Relaxed structures from a DFT study of these cases:
- the reaction Ga* + F* + Hdmae(g) → Ga(dmae)* + HF(g) (dmae = 2-dimethylaminoethoxide) at a top Ga atom (originally bonded to 3 F and 2 O) on fluorinated β-Ga2O3(010), with 11.6 F per nm²
- the reaction Ga(dmae)* + 2 F* → Ga vacancy + GaF2(dmae)(g) (dmae = 2-dimethylaminoethoxide) at a top Ga atom (originally bonded to 3 F and 2 O) on fluorinated β-Ga2O3(010), with 11.6 F per nm²
- the reaction Ga* + 3 F* → Ga vacancy + GaF3(g) at a top Ga atom (originally bonded to 3 F and 2 O) on fluorinated β-Ga2O3(010), with 11.6 F per nm²
- the reaction Ga* + 3 F* + Hdmae(g) → Ga vacancy + GaF2(dmae)(g) + HF(g) (dmae = 2-dimethylaminoethoxide) at a top Ga atom (originally bonded to 3 F and 2 O) on fluorinated β-Ga2O3(010), with 11.6 F per nm²
- the vacancy left by removing a top Ga atom (originally bonded to 3 F and 2 O) and 3 F on fluorinated β-Ga2O3(010), with 11.6 F per nm²
- a top Ga atom (originally bonded to 3 F and 2 O) carrying 1 dmae (the surface has 1 F fewer; dmae = 2-dimethylaminoethoxide) on fluorinated β-Ga2O3(010), with 11.6 F per nm²

They can include metastable forms and reference structures, such as a clean host or a free molecule. Learned potentials proposed many of the starting structures, and made any amorphous part.

A slab (C4F31Ga48H10NO57), relaxed in r2SCAN+rVV10 with the first 48 atoms held:
151
Lattice="11.595 0 0 -2.9132 11.8541 0 0 0 30" pbc="T T F"
F 0.421 1.846 6.002
F 6.207 1.847 6.006
F 2.45 10.017 6.001
F 8.243 10.016 6
F 1.438 5.93 6.186
F 7.235 5.929 6.186
F 4.337 5.929 6.371
F 10.134 5.93 6.371
Ga 0.072 5.023 7.224
Ga 5.868 5.022 7.224
Ga 2.802 6.839 7.224
Ga 8.6 6.838 7.224
F 1.545 0.019 7.572
F 7.342 0.02 7.572
Ga 1.18 1.976 7.566
Ga 6.975 1.976 7.567
O 1.456 3.825 7.609
F 4.438 3.794 7.647
O 7.253 3.825 7.608
F 10.237 3.793 7.646
O 1.418 8.035 7.608
O 7.216 8.034 7.609
F -1.565 8.067 7.646
F 4.232 8.066 7.645
Ga 1.692 9.885 7.566
Ga 7.489 9.884 7.566
F 1.327 11.842 7.574
F 7.126 11.844 7.573
O 0.003 5.939 8.832
O 2.871 5.923 8.832
O 5.801 5.938 8.832
O 8.669 5.922 8.832
O 2.711 2.022 8.922
O 8.508 2.022 8.923
Ga 2.882 4.02 8.894
Ga 8.68 4.019 8.893
Ga -0.009 7.841 8.893
Ga 5.79 7.84 8.894
O 0.161 9.838 8.921
O 5.959 9.839 8.92
Ga 4.268 1.071 9.055
Ga 10.066 1.071 9.054
O 0.104 1.823 9.086
O 5.9 1.823 9.087
O 2.77 10.037 9.085
O 8.567 10.038 9.085
Ga -1.396 10.79 9.053
Ga 4.402 10.79 9.053
Ga 5.767 4.842 10.312
Ga -0.041 4.851 10.322
Ga 2.906 7.019 10.315
Ga 8.705 7.012 10.319
O 4.159 3.967 10.372
O 9.953 3.965 10.376
O -1.287 7.895 10.374
O 4.511 7.897 10.368
O 7.335 3.836 10.47
O 1.536 3.855 10.465
O 1.338 8.022 10.472
O 7.131 8.016 10.471
O 4.257 0.06 10.584
O 10.066 0.055 10.58
Ga 7.149 1.834 10.566
Ga 1.345 1.859 10.553
Ga 1.545 10.007 10.57
Ga 7.33 10.002 10.569
O -1.396 11.801 10.586
O 4.405 11.773 10.622
O 5.862 5.87 11.848
Ga 2.977 4.089 11.879
Ga 8.775 4.06 11.895
O 0.062 5.884 11.857
O 2.803 6 11.856
O 8.613 5.985 11.856
Ga -0.114 7.797 11.891
Ga 5.68 7.786 11.878
O 2.792 2.094 11.976
O 8.591 2.06 11.987
O 0.081 9.779 11.984
O 5.876 9.78 12.013
Ga 4.363 1.086 12.117
Ga 10.169 1.079 12.113
O 5.991 1.92 12.086
O 0.17 1.977 12.068
O 2.702 9.917 12.103
O 8.497 9.894 12.09
Ga -1.494 10.777 12.125
Ga 4.31 10.8 12.225
O 4.21 4.14 13.352
O 10.027 4.116 13.368
Ga 5.87 4.821 13.358
Ga 0.058 4.873 13.387
Ga 2.811 7.006 13.389
Ga 8.62 6.994 13.382
O 4.446 7.749 13.359
O -1.346 7.75 13.382
Ga 1.451 1.927 13.536
O 1.617 3.93 13.513
O 7.44 3.908 13.493
O 7.064 7.945 13.516
O 1.256 7.952 13.536
O 1.449 0.026 13.605
O 4.296 0.019 13.612
O 10.138 -0.001 13.605
Ga 7.245 1.86 13.597
Ga 1.426 9.971 13.571
Ga 7.204 9.953 13.58
O 4.336 11.807 13.79
F 5.673 2.263 14.705
O 2.847 2.14 14.845
O 8.679 2.125 14.841
F -0.091 2.183 14.804
F 5.944 5.904 14.828
Ga 5.568 7.87 14.835
F 2.925 9.723 14.842
F 8.774 9.718 14.825
O -0.008 9.767 14.841
Ga 3.143 3.983 14.869
Ga 8.931 3.97 14.87
F 0.08 5.935 14.881
F 2.777 5.932 14.885
F 8.607 5.937 14.883
Ga -0.248 7.911 14.881
O 5.817 9.714 14.916
Ga 4.227 0.966 15.2
Ga 10.096 0.95 15.186
Ga -1.396 10.966 15.212
Ga 4.392 10.87 15.494
F 0.026 0.03 16.069
O 5.62 0.219 16.186
F 2.783 0.029 16.279
F 8.904 0.059 16.291
F 4.824 7.517 16.39
F 3.865 4.092 16.463
F 9.578 4.106 16.491
F -0.812 7.772 16.532
H 2.131 9.812 17.247
H 3.28 8.463 17.35
N 4.161 10.37 17.529
C 5.56 0.447 17.594
H 5.606 8.844 17.712
C 3.019 9.438 17.749
H 5.559 1.52 17.812
H 4.639 0.012 17.991
H 6.21 10.493 18.022
H 7.657 0.444 18.088
C 5.383 9.805 18.161
C 3.87 11.661 18.208
H 2.832 9.361 18.824
H 5.188 9.669 19.228
H 3.712 11.474 19.275

A slab (C4F31Ga48H10NO57), relaxed in r2SCAN+rVV10 with the first 48 atoms held:
151
Lattice="11.595 0 0 -2.9132 11.8541 0 0 0 30" pbc="T T F"
F 0.421 1.846 6.002
F 6.207 1.847 6.006
F 2.45 10.017 6.001
F 8.243 10.016 6
F 1.438 5.93 6.186
F 7.235 5.929 6.186
F 4.337 5.929 6.371
F 10.134 5.93 6.371
Ga 0.072 5.023 7.224
Ga 5.868 5.022 7.224
Ga 2.802 6.839 7.224
Ga 8.6 6.838 7.224
F 1.545 0.019 7.572
F 7.342 0.02 7.572
Ga 1.18 1.976 7.566
Ga 6.975 1.976 7.567
O 1.456 3.825 7.609
F 4.438 3.794 7.647
O 7.253 3.825 7.608
F 10.237 3.793 7.646
O 1.418 8.035 7.608
O 7.216 8.034 7.609
F -1.565 8.067 7.646
F 4.232 8.066 7.645
Ga 1.692 9.885 7.566
Ga 7.489 9.884 7.566
F 1.327 11.842 7.574
F 7.126 11.844 7.573
O 0.003 5.939 8.832
O 2.871 5.923 8.832
O 5.801 5.938 8.832
O 8.669 5.922 8.832
O 2.711 2.022 8.922
O 8.508 2.022 8.923
Ga 2.882 4.02 8.894
Ga 8.68 4.019 8.893
Ga -0.009 7.841 8.893
Ga 5.79 7.84 8.894
O 0.161 9.838 8.921
O 5.959 9.839 8.92
Ga 4.268 1.071 9.055
Ga 10.066 1.071 9.054
O 0.104 1.823 9.086
O 5.9 1.823 9.087
O 2.77 10.037 9.085
O 8.567 10.038 9.085
Ga -1.396 10.79 9.053
Ga 4.402 10.79 9.053
Ga -0.033 4.848 10.319
Ga 5.766 4.842 10.315
Ga 2.904 7.019 10.312
Ga 8.713 7.009 10.322
O 4.16 3.964 10.368
O 9.958 3.966 10.374
O -1.282 7.896 10.376
O 4.513 7.894 10.371
O 1.541 3.845 10.472
O 7.334 3.839 10.473
O 1.337 8.026 10.469
O 7.136 8.006 10.464
O 4.266 0.087 10.623
O 10.067 0.059 10.587
Ga 1.342 1.859 10.568
Ga 7.128 1.853 10.57
Ga 1.524 10.027 10.566
Ga 7.327 10.001 10.554
O -1.395 11.806 10.579
O 4.414 11.799 10.583
O 2.81 5.991 11.848
Ga 2.991 4.075 11.878
Ga 8.787 4.064 11.891
O 0.058 5.876 11.855
O 5.869 5.861 11.856
O 8.61 5.977 11.857
Ga -0.103 7.801 11.895
Ga 5.695 7.772 11.879
O 2.796 2.08 12.013
O 8.591 2.082 11.984
O 0.082 9.8 11.987
O 5.88 9.766 11.975
Ga 10.167 1.083 12.125
O 5.971 1.943 12.103
O 0.176 1.967 12.089
O 2.681 9.941 12.086
O 8.503 9.884 12.068
Ga -1.496 10.781 12.112
Ga 4.31 10.774 12.117
Ga 4.362 1.061 12.226
O 4.226 4.112 13.359
O 10.018 4.111 13.382
Ga 0.052 4.868 13.383
Ga 5.861 4.854 13.389
Ga 2.802 7.041 13.358
Ga 8.615 6.986 13.388
O -1.356 7.745 13.367
O 4.463 7.721 13.353
O 1.608 3.917 13.515
O 7.416 3.907 13.536
O 7.056 7.931 13.514
O 1.231 7.953 13.493
Ga 7.223 9.934 13.536
O 1.449 0.008 13.605
Ga 1.469 1.908 13.579
Ga 7.247 1.889 13.571
Ga 1.429 10.001 13.598
O 4.378 11.841 13.612
O 7.225 11.835 13.605
O 4.337 0.054 13.791
F 2.999 9.598 14.704
F -0.101 2.143 14.824
F 5.746 2.138 14.842
O 8.681 2.093 14.842
Ga 3.103 3.992 14.835
F 2.729 5.958 14.828
O -0.006 9.736 14.842
O 5.827 9.721 14.845
F 8.764 9.679 14.803
O 2.855 2.148 14.916
Ga 8.921 3.949 14.881
F 0.065 5.924 14.883
F 5.896 5.927 14.885
F 8.592 5.924 14.881
Ga -0.26 7.892 14.869
Ga 5.532 7.877 14.869
Ga 10.071 0.895 15.212
Ga -1.423 10.911 15.186
Ga 4.449 10.895 15.2
Ga 4.279 0.993 15.493
F 8.65 11.832 16.068
O 3.058 11.64 16.189
F -0.229 11.802 16.29
F 5.895 11.832 16.28
F 3.844 4.345 16.391
F 9.487 4.088 16.531
F -0.921 7.756 16.485
F 4.811 7.768 16.463
H 6.542 2.056 17.24
H 5.389 3.401 17.349
N 4.514 1.493 17.527
C 3.123 11.422 17.598
C 5.654 2.427 17.745
H 3.064 3.014 17.71
H 3.132 10.35 17.824
H 6.954 0.013 17.991
H 2.466 1.364 18.026
H 1.024 11.415 18.086
C 4.809 0.202 18.208
C 3.292 2.056 18.16
H 5.844 2.504 18.82
H 3.488 2.195 19.227
H 4.963 0.39 19.275

A slab (C4F31Ga48H10NO57), relaxed in r2SCAN+rVV10 with the first 48 atoms held:
151
Lattice="11.595 0 0 -2.9132 11.8541 0 0 0 30" pbc="T T F"
F 0.421 1.846 6.002
F 6.207 1.847 6.006
F 2.45 10.017 6.001
F 8.243 10.016 6
F 1.438 5.93 6.186
F 7.235 5.929 6.186
F 4.337 5.929 6.371
F 10.134 5.93 6.371
Ga 0.072 5.023 7.224
Ga 5.868 5.022 7.224
Ga 2.802 6.839 7.224
Ga 8.6 6.838 7.224
F 1.545 0.019 7.572
F 7.342 0.02 7.572
Ga 1.18 1.976 7.566
Ga 6.975 1.976 7.567
O 1.456 3.825 7.609
F 4.438 3.794 7.647
O 7.253 3.825 7.608
F 10.237 3.793 7.646
O 1.418 8.035 7.608
O 7.216 8.034 7.609
F -1.565 8.067 7.646
F 4.232 8.066 7.645
Ga 1.692 9.885 7.566
Ga 7.489 9.884 7.566
F 1.327 11.842 7.574
F 7.126 11.844 7.573
O 0.003 5.939 8.832
O 2.871 5.923 8.832
O 5.801 5.938 8.832
O 8.669 5.922 8.832
O 2.711 2.022 8.922
O 8.508 2.022 8.923
Ga 2.882 4.02 8.894
Ga 8.68 4.019 8.893
Ga -0.009 7.841 8.893
Ga 5.79 7.84 8.894
O 0.161 9.838 8.921
O 5.959 9.839 8.92
Ga 4.268 1.071 9.055
Ga 10.066 1.071 9.054
O 0.104 1.823 9.086
O 5.9 1.823 9.087
O 2.77 10.037 9.085
O 8.567 10.038 9.085
Ga -1.396 10.79 9.053
Ga 4.402 10.79 9.053
Ga -0.034 4.848 10.319
Ga 5.765 4.842 10.315
Ga 2.904 7.019 10.313
Ga 8.712 7.009 10.323
O 4.16 3.964 10.367
O 9.957 3.967 10.374
O -1.281 7.896 10.377
O 4.513 7.894 10.37
O 1.541 3.845 10.471
O 7.334 3.84 10.473
O 1.337 8.026 10.47
O 7.136 8.007 10.464
O 4.266 0.086 10.621
O 10.067 0.059 10.587
Ga 1.342 1.858 10.569
Ga 7.128 1.853 10.57
Ga 1.524 10.026 10.565
Ga 7.327 10.002 10.554
O -1.395 11.804 10.58
O 4.415 11.799 10.582
O 2.809 5.991 11.849
Ga 2.99 4.075 11.878
Ga 8.785 4.065 11.892
O 0.059 5.875 11.855
O 5.871 5.862 11.855
O 8.611 5.979 11.859
Ga -0.103 7.799 11.896
Ga 5.694 7.772 11.878
O 2.795 2.079 12.012
O 8.591 2.081 11.984
O 0.082 9.799 11.988
O 5.88 9.766 11.975
Ga 10.167 1.084 12.126
O 5.97 1.944 12.101
O 0.176 1.967 12.089
O 2.682 9.94 12.085
O 8.503 9.884 12.069
Ga -1.496 10.78 12.113
Ga 4.309 10.775 12.118
Ga 4.362 1.061 12.222
O 4.23 4.11 13.353
O 10.02 4.109 13.378
Ga 0.055 4.864 13.382
Ga 5.862 4.857 13.39
Ga 2.803 7.037 13.362
Ga 8.616 6.988 13.39
O -1.353 7.744 13.372
O 4.463 7.718 13.352
O 1.612 3.915 13.515
O 7.418 3.909 13.534
O 7.057 7.934 13.515
O 1.233 7.952 13.494
Ga 7.221 9.935 13.536
O 1.444 0.007 13.606
Ga 1.469 1.907 13.579
Ga 7.247 1.891 13.57
Ga 1.427 10.002 13.595
O 4.375 11.842 13.613
O 7.22 11.835 13.605
O 4.333 0.054 13.787
F 3.003 9.592 14.698
F -0.103 2.141 14.819
F 5.752 2.136 14.842
O 8.68 2.096 14.842
Ga 3.113 3.987 14.834
F 2.729 5.951 14.832
O -0.006 9.738 14.84
O 5.822 9.723 14.844
F 8.765 9.678 14.806
O 2.859 2.146 14.916
Ga 8.926 3.95 14.881
F 0.065 5.921 14.879
F 5.901 5.932 14.883
F 8.593 5.924 14.883
Ga -0.251 7.891 14.872
Ga 5.53 7.88 14.869
Ga 10.064 0.894 15.213
Ga -1.425 10.911 15.187
Ga 4.44 10.895 15.2
Ga 4.285 0.991 15.493
F 8.635 11.834 16.071
O 3.029 11.636 16.177
F -0.243 11.807 16.293
F 5.869 11.834 16.278
F 3.908 4.339 16.363
F 9.515 4.091 16.523
F -0.873 7.752 16.503
F 4.803 7.769 16.46
H 6.565 1.988 17.278
H 5.452 3.37 17.342
N 4.517 1.49 17.532
C 3.062 11.366 17.579
C 5.678 2.394 17.759
H 3.144 3.074 17.753
H 3.01 10.287 17.762
H 2.45 1.445 17.964
H 4 11.746 17.994
H 0.969 11.436 18.106
C 4.778 0.191 18.209
C 3.306 2.083 18.159
H 5.848 2.483 18.836
H 3.474 2.157 19.237
H 4.959 0.375 19.272

A molecule (C4F2GaH10NO), relaxed in r2SCAN+rVV10:
19
C4F2GaH10NO
Ga -1.027 1.453 0.526
F -2.094 1.047 1.859
F 0.018 2.818 0.879
O -1.639 1.205 -1.159
C -0.919 0.192 -1.811
C -0.418 -0.85 -0.809
N 0.233 -0.156 0.336
C 1.591 0.307 -0.014
C 0.273 -1.007 1.539
H -1.568 -0.315 -2.532
H -0.074 0.61 -2.379
H -1.275 -1.389 -0.401
H 0.275 -1.568 -1.26
H 1.548 0.941 -0.896
H 1.99 0.895 0.809
H 2.239 -0.552 -0.211
H -0.742 -1.271 1.826
H 0.857 -1.912 1.345
H 0.732 -0.449 2.354
